Relaxed structures from a DFT study of an O vacancy near the interface of Al2O3 on 4H-SiC(0001)

They can include metastable forms and reference structures, such as a clean host or a free molecule. Learned potentials proposed many of the starting structures, and made any amorphous part.

A periodic cell (Al50C75H4O80Si75), relaxed in r2SCAN:
284
Lattice="11.0974 0 0 -0.4268 11.0892 0 0.2194 0.2714 24.2736" pbc="T T T"
C 8.162 0.792 0.117
C 10.312 3.078 0.222
C 7.298 3.742 0.205
C 4.266 4.433 0.168
C 6.467 6.651 0.217
C 0.425 8.207 0.195
C 5.567 9.623 0.175
C 0.045 0.09 0.282
C 5.158 1.514 0.309
C 3.414 7.511 0.279
C 8.661 8.911 0.258
C 2.574 10.474 0.281
C 2.198 2.333 0.37
C 1.279 5.235 0.38
C 9.445 5.976 0.422
Si 6.468 0.262 0.797
Si 8.59 2.518 0.786
Si 5.591 3.268 0.837
Si 4.723 6.185 0.762
Si 6.875 8.396 0.785
Si 8.986 10.681 0.848
Si 0.444 1.838 0.881
Si 7.715 5.446 0.895
Si 1.687 7.016 0.865
Si 3.907 9.205 0.9
Si 0.858 9.896 0.877
Si 3.476 1.071 0.979
Si 2.623 4.052 0.999
Si 9.901 7.698 0.98
Si 10.69 4.739 1.053
C 6.453 0.299 2.719
C 8.585 2.523 2.72
C 5.587 3.27 2.745
C 4.72 6.225 2.702
C 6.891 8.439 2.707
C 9.011 10.67 2.748
C 3.458 1.061 2.824
C 0.478 1.805 2.777
C 2.604 4.025 2.846
C 7.716 5.471 2.782
C 1.734 6.97 2.772
C 9.868 7.709 2.835
C 3.874 9.206 2.774
C 0.899 9.928 2.771
C 10.702 4.742 2.882
Si 1.743 0.56 3.419
Si 9.854 1.305 3.39
Si 6.877 2.031 3.36
Si 3.899 2.79 3.437
Si 8.98 4.237 3.429
Si 6.002 4.997 3.385
Si 3.03 5.762 3.412
Si 8.147 7.205 3.398
Si 5.169 7.949 3.354
Si 2.17 8.694 3.409
Si 10.286 9.444 3.415
Si 7.303 10.165 3.369
Si 4.329 10.913 3.41
Si 0.896 3.513 3.46
Si 0.045 6.481 3.458
C 1.748 0.561 5.311
C 9.856 1.308 5.291
C 6.87 2.039 5.269
C 3.889 2.781 5.323
C 0.898 3.516 5.336
C 8.992 4.252 5.316
C 6.005 5.001 5.287
C 3.028 5.75 5.305
C 0.042 6.478 5.334
C 8.146 7.214 5.289
C 5.161 7.955 5.266
C 2.171 8.693 5.301
C 10.288 9.445 5.306
C 7.299 10.17 5.27
C 4.314 10.913 5.298
Si 6.449 0.317 5.906
Si 3.46 1.051 5.94
Si 0.466 1.789 5.939
Si 8.567 2.53 5.926
Si 5.6 3.274 5.927
Si 2.608 4.021 5.94
Si 10.705 4.749 5.946
Si 7.713 5.493 5.921
Si 4.735 6.237 5.92
Si 1.748 6.972 5.944
Si 9.853 7.717 5.926
Si 6.868 8.448 5.9
Si 3.878 9.188 5.919
Si 0.899 9.926 5.941
Si 9.001 10.672 5.917
C 6.442 0.316 7.786
C 3.46 1.054 7.83
C 0.469 1.788 7.82
C 8.564 2.535 7.816
C 5.605 3.277 7.82
C 2.607 4.021 7.821
C 10.704 4.75 7.829
C 7.72 5.505 7.807
C 4.733 6.237 7.81
C 1.742 6.965 7.828
C 9.852 7.721 7.806
C 6.865 8.451 7.781
C 3.869 9.191 7.813
C 0.903 9.919 7.831
C 9 10.675 7.806
Si 8.132 0.807 8.443
Si 2.181 2.295 8.449
Si 10.275 3.015 8.441
Si 4.319 4.506 8.445
Si 9.425 6.002 8.447
Si 6.439 6.734 8.436
Si 8.566 8.95 8.425
Si 5.586 9.682 8.41
Si 10.718 11.146 8.447
Si 5.178 1.542 8.455
Si 7.307 3.793 8.461
Si 1.317 5.239 8.464
Si 3.447 7.463 8.451
Si 0.46 8.193 8.46
Si 2.6 10.429 8.493
C 8.125 0.807 10.337
C 5.188 1.552 10.341
C 2.184 2.31 10.332
C 10.265 3.006 10.325
C 4.327 4.499 10.342
C 9.431 6.021 10.324
C 6.435 6.745 10.331
C 3.426 7.454 10.344
C 8.555 8.96 10.316
C 5.574 9.663 10.273
C 10.726 11.131 10.336
C 7.325 3.827 10.381
C 1.307 5.225 10.371
C 0.455 8.18 10.357
C 2.601 10.442 10.435
Si 0.48 1.786 10.901
Si 8.556 2.527 10.92
Si 5.634 3.278 10.929
Si 10.667 4.745 10.946
Si 4.733 6.238 10.943
Si 6.845 8.467 10.903
Si 3.889 9.17 10.948
Si 8.996 10.686 10.91
Si 6.419 0.271 11.046
Si 3.479 1.127 11.027
Si 2.613 4.024 10.955
Si 7.745 5.59 11.026
Si 1.726 6.939 10.976
Si 9.829 7.737 10.963
Si 0.889 9.885 11.004
H 0.507 1.741 12.378
H 4.728 6.224 12.434
O 10.518 4.704 12.534
O 3.541 1.449 12.61
O 8.474 2.469 12.593
O 5.693 3.236 12.6
O 2.783 4.093 12.628
O 7.822 5.908 12.632
O 1.774 6.885 12.637
O 9.643 7.927 12.618
O 6.784 8.549 12.609
O 4.089 9.135 12.573
O 0.79 9.621 12.647
O 9.053 10.741 12.55
Al 5.583 9.902 13.131
Al 4.079 2.899 13.52
Al 8.05 7.489 13.557
Al 9.472 4.046 13.749
Al 10.127 9.411 13.72
Al 9.595 1.027 13.756
Al 6.944 2.489 13.826
Al 1.786 8.345 13.804
Al 2.559 5.361 13.961
O 10.398 2.575 14.181
O 10.516 11.084 14.413
O 7.945 1.018 14.564
O 5.277 2.04 14.642
O 7.827 3.83 14.606
O 8.57 8.997 14.608
O 2.545 9.855 14.573
O 3.957 4.372 14.737
O 2.801 6.995 14.762
O 0.264 8.514 14.824
Al 1.166 11.03 14.827
O 5.419 10.147 14.938
O 2.091 1.632 14.987
O 1.283 4.499 15.002
Al 0.768 2.751 15.136
O 9.817 5.234 15.085
O 7.644 6.846 15.234
Al 8.003 5.179 15.752
Al 3.846 9.529 15.818
Al 6.71 11.155 15.781
Al 0.18 5.474 16.02
Al 4.722 1.435 16.175
Al 8.14 8.402 16.242
Al 4.471 4.392 16.421
Al 2.874 7.127 16.52
O 0.619 10.591 16.578
O 10.972 2.333 16.675
O 6.26 4.363 16.749
O 1.02 6.831 16.75
O 4.578 7.943 16.729
Al 0.375 8.561 16.664
O 3.565 11.045 16.78
O 6.383 1.337 16.866
O 2.358 8.824 16.862
O 7.407 10.035 16.936
O 4.068 2.777 17.144
O 9.685 8.417 17.17
O 8.903 5.064 17.341
O 3.291 5.507 17.294
Al 0.294 0.856 17.534
Al 6.849 2.909 17.679
O 0.355 4.65 17.652
O 7.289 7.438 17.708
Al 2.051 10.43 17.719
Al 10.042 3.536 17.769
O 8.532 2.58 18.051
Al 5.616 7.759 18.163
O 1.935 1.062 18.27
Al 1.873 5.188 18.41
Al 8.652 6.489 18.369
Al 3.288 2.137 18.594
O 0.569 9.015 18.608
O 9.722 11.204 18.569
Al 7.108 10.292 18.702
O 5.537 9.451 18.873
Al 9.907 9.068 19.001
O 2.366 3.554 19.212
O 10.601 2.636 19.281
O 6.167 3.441 19.343
O 2.716 9.994 19.269
O 4.612 1.167 19.444
Al 9.165 1.438 19.393
O 9.822 7.234 19.445
O 7.372 0.799 19.547
O 5.348 6.447 19.491
O 8.188 9.296 19.624
O 1.703 6.44 19.69
Al 4.313 10.444 19.667
O 8.123 5.515 19.768
Al 1.794 8.435 19.798
Al 6.468 5.105 19.927
Al 0.992 2.865 20.13
Al 5.921 2.031 20.443
O 3.388 8.15 20.593
Al 9.426 6.283 20.935
O 1.518 1.365 21.004
Al 4.422 6.893 21.032
O 10.207 9.683 20.959
O 9.61 1.133 21.199
O 0.674 4.201 21.2
Al 1.506 5.829 21.433
Al 8.51 9.181 21.42
O 4.509 10.333 21.429
Al 11.158 0.255 21.477
O 1.373 9.113 21.492
O 4.413 2.55 21.581
O 3.423 5.478 21.596
O 11.023 6.852 21.744
O 8.278 7.393 21.729
O 7.2 2.332 21.784
O 6.433 5.137 21.771
O 5.72 7.875 21.842
O 9.243 4.691 22.017
Al 3.022 9.337 22.04
O 7.257 10.355 21.967
Al 2.972 1.442 22.116
Al 8.254 0.936 22.378
Al 7.649 3.953 22.512
Al -0.004 8.538 22.509
Al 5.743 9.593 22.485
Al 3.937 4.067 22.606
Al 6.869 6.778 22.564
Al 10.839 4.218 22.743
O 2.755 10.966 23.029
O 0.405 0.381 23.13
O 3.513 8.051 23.124
O 9.362 9.167 23.118
O 2.599 2.821 23.166
O 1.23 5.264 23.225
H 5.351 1.777 23.488
H 9.718 6.297 23.609

A periodic cell (Al50C75H4O80Si75, charge +1, net moment 1 μB), relaxed in r2SCAN:
284
Lattice="11.0974 0 0 -0.4268 11.0892 0 0.2194 0.2714 24.2736" pbc="T T T"
C 8.163 0.794 0.118
C 10.313 3.08 0.224
C 7.299 3.744 0.206
C 4.267 4.435 0.169
C 6.468 6.653 0.219
C 0.427 8.209 0.197
C 5.569 9.625 0.176
C 0.047 0.091 0.284
C 5.16 1.516 0.309
C 3.416 7.512 0.279
C 8.663 8.913 0.258
C 2.576 10.475 0.282
C 2.199 2.335 0.37
C 1.28 5.236 0.38
C 9.447 5.978 0.423
Si 6.47 0.264 0.795
Si 8.592 2.52 0.784
Si 5.593 3.27 0.835
Si 4.725 6.187 0.759
Si 6.877 8.398 0.782
Si 8.988 10.683 0.846
Si 0.445 1.84 0.879
Si 7.716 5.448 0.893
Si 1.689 7.017 0.863
Si 3.908 9.207 0.898
Si 0.86 9.898 0.876
Si 3.477 1.073 0.977
Si 2.625 4.054 0.997
Si 9.903 7.7 0.978
Si 10.692 4.741 1.052
C 6.456 0.301 2.719
C 8.587 2.526 2.721
C 5.589 3.273 2.745
C 4.722 6.228 2.703
C 6.893 8.442 2.708
C 9.013 10.673 2.748
C 3.46 1.063 2.824
C 0.48 1.808 2.777
C 2.606 4.028 2.846
C 7.719 5.474 2.783
C 1.737 6.973 2.773
C 9.87 7.711 2.836
C 3.877 9.208 2.775
C 0.902 9.93 2.772
C 10.705 4.745 2.882
Si 5.171 7.952 3.349
Si 1.744 0.563 3.414
Si 9.857 1.308 3.385
Si 6.88 2.035 3.354
Si 3.901 2.793 3.432
Si 8.983 4.24 3.425
Si 6.005 5 3.38
Si 3.033 5.764 3.409
Si 8.149 7.208 3.394
Si 2.172 8.696 3.405
Si 10.289 9.446 3.41
Si 7.306 10.168 3.363
Si 4.331 10.915 3.405
Si 0.898 3.516 3.457
Si 0.047 6.483 3.455
C 1.75 0.564 5.31
C 9.86 1.312 5.29
C 6.873 2.043 5.269
C 3.891 2.785 5.321
C 0.901 3.519 5.336
C 8.995 4.257 5.315
C 6.008 5.005 5.285
C 3.031 5.753 5.305
C 0.045 6.481 5.333
C 8.149 7.218 5.291
C 5.164 7.958 5.266
C 2.175 8.696 5.303
C 10.292 9.448 5.304
C 7.302 10.173 5.27
C 4.316 10.916 5.298
Si 6.452 0.32 5.891
Si 3.46 1.056 5.93
Si 0.469 1.793 5.934
Si 8.572 2.536 5.915
Si 5.602 3.28 5.916
Si 2.61 4.024 5.935
Si 10.709 4.752 5.941
Si 7.717 5.497 5.915
Si 4.737 6.239 5.915
Si 1.75 6.974 5.94
Si 9.857 7.719 5.921
Si 6.871 8.451 5.892
Si 3.882 9.19 5.912
Si 0.902 9.929 5.935
Si 9.007 10.675 5.906
C 6.446 0.321 7.786
C 3.459 1.058 7.827
C 0.472 1.792 7.819
C 8.569 2.544 7.81
C 5.608 3.285 7.816
C 2.609 4.025 7.822
C 10.708 4.755 7.828
C 7.724 5.509 7.806
C 4.737 6.24 7.81
C 1.745 6.968 7.827
C 9.856 7.724 7.805
C 6.869 8.455 7.786
C 3.873 9.194 7.819
C 0.906 9.923 7.83
C 9.008 10.677 7.801
Si 8.15 0.816 8.406
Si 5.172 1.558 8.42
Si 2.182 2.301 8.446
Si 10.281 3.022 8.438
Si 4.319 4.512 8.442
Si 9.43 6.005 8.443
Si 6.442 6.733 8.431
Si 3.448 7.462 8.446
Si 8.574 8.951 8.418
Si 5.59 9.682 8.388
Si 10.725 11.151 8.443
Si 7.311 3.799 8.454
Si 1.32 5.243 8.463
Si 0.464 8.197 8.456
Si 2.6 10.433 8.486
C 8.144 0.818 10.316
C 5.182 1.569 10.327
C 2.187 2.313 10.333
C 10.268 3.01 10.325
C 4.329 4.503 10.344
C 9.436 6.024 10.322
C 6.438 6.748 10.33
C 3.431 7.458 10.341
C 8.562 8.962 10.315
C 5.579 9.667 10.299
C 10.729 11.135 10.336
C 7.327 3.832 10.378
C 1.312 5.229 10.373
C 0.459 8.184 10.355
C 2.602 10.445 10.434
Si 6.434 0.306 10.815
Si 0.482 1.79 10.904
Si 8.562 2.545 10.921
Si 5.639 3.298 10.935
Si 10.672 4.75 10.948
Si 4.735 6.241 10.944
Si 6.866 8.456 10.895
Si 3.873 9.171 10.939
Si 9.007 10.683 10.907
Si 3.47 1.125 11.023
Si 2.614 4.027 10.961
Si 7.755 5.592 11.023
Si 1.727 6.943 10.978
Si 9.839 7.734 10.962
Si 0.885 9.886 11.008
H 0.509 1.745 12.381
H 4.734 6.232 12.435
O 10.517 4.706 12.534
O 9.024 10.742 12.544
O 3.567 1.434 12.602
O 8.457 2.45 12.585
O 5.691 3.228 12.602
O 2.784 4.087 12.633
O 7.831 5.898 12.632
O 1.772 6.893 12.636
O 9.65 7.923 12.617
O 6.796 8.521 12.615
O 4.074 9.116 12.567
O 0.787 9.625 12.649
Al 5.56 9.669 13.244
Al 4.069 2.888 13.531
Al 8.092 7.451 13.578
Al 9.581 1.032 13.748
Al 10.123 9.412 13.728
Al 6.938 2.505 13.842
Al 9.479 4.066 13.765
Al 1.771 8.335 13.819
Al 2.556 5.346 13.98
O 10.384 2.578 14.18
O 10.504 11.087 14.403
O 7.91 0.997 14.532
O 5.272 2.023 14.641
O 7.832 3.832 14.609
O 8.565 8.98 14.607
O 2.546 9.844 14.575
O 3.955 4.36 14.745
O 2.795 6.986 14.768
O 0.253 8.52 14.828
Al 1.158 11.026 14.83
O 2.087 1.631 14.961
O 1.272 4.494 15.005
O 5.42 10.095 14.96
Al 0.759 2.745 15.136
O 9.81 5.254 15.087
O 7.631 6.835 15.238
Al 7.984 5.171 15.776
Al 6.707 11.155 15.792
Al 3.813 9.517 15.86
Al 0.172 5.471 16.034
Al 4.714 1.438 16.186
Al 8.133 8.397 16.254
Al 4.468 4.391 16.433
Al 2.859 7.119 16.531
O 0.61 10.599 16.575
O 10.967 2.333 16.671
O 6.266 4.356 16.746
O 1.009 6.834 16.746
O 4.562 7.937 16.741
Al 0.362 8.561 16.674
O 3.554 11.047 16.782
O 6.38 1.335 16.862
O 2.345 8.823 16.868
O 7.407 10.034 16.935
O 4.066 2.777 17.152
O 9.678 8.415 17.174
O 8.908 5.066 17.347
O 3.283 5.501 17.298
Al 0.284 0.862 17.544
Al 6.847 2.904 17.694
O 0.357 4.646 17.659
O 7.283 7.434 17.707
Al 2.028 10.43 17.736
Al 10.043 3.535 17.778
O 8.533 2.579 18.052
Al 5.611 7.756 18.174
O 1.928 1.062 18.273
Al 1.874 5.177 18.427
Al 8.653 6.494 18.376
Al 3.285 2.133 18.606
O 0.568 9.027 18.607
O 9.712 11.197 18.568
Al 7.107 10.29 18.707
O 5.534 9.453 18.868
Al 9.904 9.075 19.014
O 2.366 3.549 19.221
O 10.607 2.623 19.276
O 6.163 3.442 19.346
O 2.715 9.994 19.272
O 4.613 1.166 19.444
Al 9.162 1.433 19.398
O 9.825 7.238 19.449
O 7.37 0.8 19.543
O 5.345 6.447 19.495
O 8.182 9.289 19.627
O 1.702 6.441 19.691
Al 4.312 10.443 19.671
O 8.122 5.518 19.771
Al 1.791 8.434 19.805
Al 6.466 5.107 19.935
Al 0.99 2.86 20.139
Al 5.914 2.034 20.452
O 3.386 8.151 20.595
Al 9.428 6.285 20.94
O 1.519 1.361 21.007
Al 4.419 6.895 21.04
O 10.204 9.684 20.954
O 9.611 1.134 21.201
O 0.67 4.203 21.199
Al 1.506 5.83 21.437
Al 8.508 9.18 21.424
O 4.509 10.334 21.431
Al 11.158 0.253 21.48
O 1.37 9.117 21.494
O 4.412 2.549 21.582
O 3.421 5.478 21.598
O 11.025 6.853 21.746
O 8.28 7.393 21.733
O 7.199 2.333 21.785
O 6.431 5.137 21.775
O 5.721 7.877 21.843
O 9.243 4.692 22.019
Al 3.021 9.338 22.042
O 7.257 10.357 21.968
Al 2.971 1.441 22.12
Al 8.254 0.938 22.38
Al 7.649 3.953 22.513
Al -0.002 8.537 22.513
Al 5.744 9.594 22.486
Al 3.937 4.068 22.606
Al 6.869 6.779 22.565
Al 10.838 4.218 22.744
O 2.757 10.965 23.032
O 0.409 0.383 23.132
O 3.513 8.05 23.124
O 9.365 9.17 23.118
O 2.6 2.822 23.167
O 1.23 5.263 23.226
H 5.352 1.778 23.489
H 9.72 6.3 23.609

A periodic cell (Al50C75H4O80Si75, charge +1, net moment 1 μB), relaxed in r2SCAN:
284
Lattice="11.0974 0 0 -0.4268 11.0892 0 0.2194 0.2714 24.2736" pbc="T T T"
C 8.17 0.782 0.119
C 10.318 3.063 0.217
C 7.306 3.73 0.207
C 4.274 4.422 0.169
C 6.476 6.64 0.218
C 0.433 8.19 0.207
C 5.577 9.613 0.173
C 0.05 0.075 0.289
C 5.167 1.5 0.308
C 3.42 7.495 0.269
C 8.672 8.898 0.251
C 2.579 10.46 0.284
C 2.205 2.32 0.373
C 1.284 5.218 0.371
C 9.453 5.962 0.421
Si 6.478 0.249 0.798
Si 8.599 2.505 0.786
Si 5.601 3.254 0.834
Si 4.732 6.172 0.758
Si 6.885 8.384 0.78
Si 8.994 10.667 0.848
Si 0.451 1.824 0.879
Si 7.724 5.433 0.894
Si 1.698 6.997 0.863
Si 3.917 9.189 0.893
Si 0.866 9.881 0.881
Si 3.485 1.056 0.977
Si 2.631 4.038 0.997
Si 10.699 4.723 1.048
Si 9.908 7.682 0.983
C 6.468 0.28 2.719
C 8.6 2.506 2.721
C 5.601 3.253 2.744
C 4.734 6.208 2.7
C 6.906 8.422 2.705
C 9.023 10.651 2.749
C 3.472 1.042 2.822
C 0.491 1.788 2.775
C 2.618 4.008 2.844
C 7.731 5.455 2.782
C 1.75 6.95 2.771
C 9.881 7.689 2.837
C 3.889 9.186 2.769
C 0.914 9.909 2.773
C 10.718 4.724 2.879
Si 5.186 7.93 3.349
Si 1.756 0.542 3.413
Si 9.87 1.287 3.386
Si 6.893 2.013 3.356
Si 3.914 2.773 3.429
Si 8.997 4.219 3.424
Si 6.018 4.98 3.379
Si 3.047 5.742 3.411
Si 8.161 7.187 3.398
Si 2.187 8.674 3.404
Si 10.3 9.424 3.41
Si 7.317 10.145 3.367
Si 4.344 10.893 3.404
Si 0.911 3.495 3.456
Si 0.061 6.461 3.455
C 1.767 0.539 5.306
C 9.879 1.285 5.291
C 6.891 2.015 5.269
C 3.91 2.76 5.315
C 0.92 3.493 5.335
C 9.015 4.232 5.312
C 6.028 4.981 5.283
C 3.052 5.725 5.308
C 0.065 6.455 5.333
C 8.166 7.194 5.293
C 5.184 7.932 5.264
C 2.196 8.67 5.301
C 10.308 9.421 5.299
C 7.319 10.145 5.271
C 4.333 10.89 5.295
Si 6.469 0.289 5.898
Si 3.479 1.031 5.92
Si 0.49 1.767 5.935
Si 8.591 2.51 5.914
Si 5.622 3.255 5.91
Si 2.63 3.994 5.935
Si 10.728 4.726 5.941
Si 7.738 5.472 5.915
Si 4.76 6.214 5.918
Si 1.773 6.948 5.941
Si 9.875 7.694 5.921
Si 6.888 8.424 5.906
Si 3.906 9.161 5.912
Si 0.918 9.9 5.926
Si 9.024 10.647 5.906
C 6.467 0.285 7.79
C 3.484 1.029 7.813
C 0.5 1.764 7.827
C 8.594 2.513 7.806
C 5.63 3.258 7.805
C 2.635 3.986 7.827
C 10.735 4.724 7.828
C 7.753 5.477 7.801
C 4.765 6.211 7.814
C 1.775 6.938 7.829
C 9.881 7.695 7.803
C 6.889 8.422 7.799
C 3.904 9.161 7.814
C 0.925 9.891 7.816
C 9.029 10.645 7.794
Si 8.171 0.782 8.405
Si 5.199 1.528 8.409
Si 10.304 2.993 8.439
Si 7.334 3.769 8.442
Si 4.345 4.484 8.438
Si 9.457 5.977 8.442
Si 6.477 6.695 8.45
Si 8.595 8.92 8.43
Si 5.615 9.647 8.431
Si 2.626 10.396 8.448
Si 10.743 11.119 8.434
Si 2.213 2.26 8.453
Si 1.35 5.211 8.456
Si 3.481 7.435 8.453
Si 0.489 8.164 8.45
C 8.167 0.784 10.298
C 5.203 1.544 10.304
C 10.296 2.981 10.33
C 4.35 4.474 10.34
C 9.477 5.993 10.319
C 6.486 6.688 10.343
C 8.587 8.929 10.312
C 5.605 9.632 10.348
C 10.749 11.103 10.325
C 2.229 2.258 10.383
C 7.345 3.791 10.361
C 1.356 5.19 10.363
C 3.473 7.428 10.36
C 0.495 8.149 10.353
C 2.627 10.403 10.363
Si 6.462 0.279 10.878
Si 0.494 1.747 10.915
Si 8.574 2.504 10.894
Si 5.652 3.267 10.911
Si 10.719 4.725 10.944
Si 3.898 9.148 10.948
Si 9.017 10.645 10.893
Si 3.524 1.032 10.955
Si 2.648 3.99 10.953
Si 7.811 5.529 11.03
Si 4.784 6.208 10.952
Si 1.764 6.905 10.966
Si 9.866 7.716 10.97
Si 6.892 8.406 10.987
Si 0.918 9.862 10.963
H 0.509 1.697 12.393
H 4.751 6.178 12.444
O 10.64 4.699 12.532
O 9.042 10.747 12.531
O 3.75 1.082 12.649
O 8.415 2.445 12.555
O 5.649 3.198 12.594
O 2.803 4.012 12.643
O 1.801 6.846 12.64
O 9.725 7.91 12.627
O 6.898 8.28 12.588
O 3.803 9.232 12.596
O 0.876 9.662 12.614
O 8.04 5.676 12.674
Al 3.947 10.705 13.549
Al 4.074 2.999 13.584
Al 8.094 7.437 13.566
Al 9.518 1.106 13.706
Al 9.384 4.226 13.662
Al 1.832 8.409 13.733
Al 10.078 9.467 13.703
Al 6.937 2.521 13.818
Al 2.52 5.435 13.941
O 10.287 2.675 14.13
O 10.409 11.155 14.409
O 7.857 1.037 14.51
O 7.781 3.846 14.625
O 8.619 8.946 14.615
O 2.597 10.094 14.611
O 5.179 2.058 14.662
O 3.942 4.462 14.744
O 2.789 7.1 14.752
O 0.354 8.75 14.808
O 1.996 1.681 14.857
Al 1.005 11.081 14.901
O 1.252 4.565 14.976
O 5.068 10.495 15.037
Al 0.676 2.821 15.051
O 9.772 5.33 15.051
O 7.582 6.845 15.236
Al 6.624 11.197 15.733
Al 7.949 5.196 15.769
Al 0.132 5.517 16.01
Al 3.794 9.617 16.09
Al 4.718 1.441 16.248
Al 8.093 8.406 16.225
Al 4.441 4.445 16.441
Al 2.801 7.186 16.515
O 10.927 2.413 16.621
O 0.537 10.708 16.63
O 0.948 6.916 16.674
Al 0.315 8.632 16.65
O 6.234 4.406 16.769
O 4.508 8.025 16.813
O 6.385 1.397 16.875
O 2.281 8.912 16.858
O 7.29 10.032 16.864
O 3.449 11.153 16.977
O 4.033 2.82 17.143
O 9.644 8.471 17.166
O 8.906 5.107 17.326
O 3.241 5.567 17.283
Al 0.201 0.994 17.599
Al 6.834 2.961 17.71
O 0.348 4.708 17.652
O 7.255 7.455 17.709
Al 10.029 3.591 17.761
Al 1.892 10.48 17.849
O 8.517 2.657 18.101
Al 5.597 7.79 18.215
O 1.84 1.133 18.362
Al 1.871 5.188 18.438
Al 8.634 6.526 18.369
O 9.614 11.225 18.532
Al 3.271 2.147 18.595
O 0.547 9.089 18.609
Al 7.086 10.33 18.669
O 5.506 9.499 18.873
Al 9.866 9.12 19.002
O 10.65 2.581 19.2
O 2.374 3.58 19.223
O 2.666 10.026 19.339
Al 9.124 1.466 19.405
O 6.139 3.473 19.36
O 9.81 7.273 19.439
O 7.344 0.83 19.537
O 4.59 1.197 19.46
O 5.332 6.474 19.518
O 8.138 9.307 19.603
O 1.675 6.46 19.689
Al 4.28 10.478 19.681
O 8.116 5.534 19.758
Al 1.754 8.441 19.831
Al 6.457 5.134 19.945
Al 1.004 2.844 20.119
Al 5.902 2.056 20.458
O 3.364 8.157 20.594
Al 9.42 6.299 20.928
O 10.175 9.73 20.91
O 1.51 1.37 21.033
Al 4.399 6.912 21.074
O 9.607 1.184 21.197
O 0.651 4.191 21.175
Al 1.492 5.82 21.434
Al 8.5 9.194 21.403
O 4.499 10.342 21.439
Al 11.143 0.27 21.487
O 1.341 9.108 21.517
O 4.411 2.556 21.596
O 3.406 5.477 21.598
O 11.013 6.85 21.741
O 8.269 7.407 21.715
O 7.194 2.344 21.786
O 6.433 5.152 21.78
O 5.717 7.892 21.851
O 9.236 4.697 22.009
Al 3.006 9.34 22.045
O 7.261 10.374 21.963
Al 2.972 1.441 22.127
Al 8.253 0.953 22.384
Al 7.646 3.962 22.516
Al -0.006 8.514 22.546
Al 5.747 9.611 22.482
Al 3.93 4.068 22.611
Al 6.87 6.792 22.566
Al 10.829 4.202 22.733
O 2.743 10.96 23.033
O 0.386 0.358 23.137
O 3.501 8.029 23.11
O 9.373 9.155 23.104
O 2.594 2.821 23.171
O 1.221 5.25 23.215
H 5.361 1.763 23.487
H 9.725 6.281 23.607
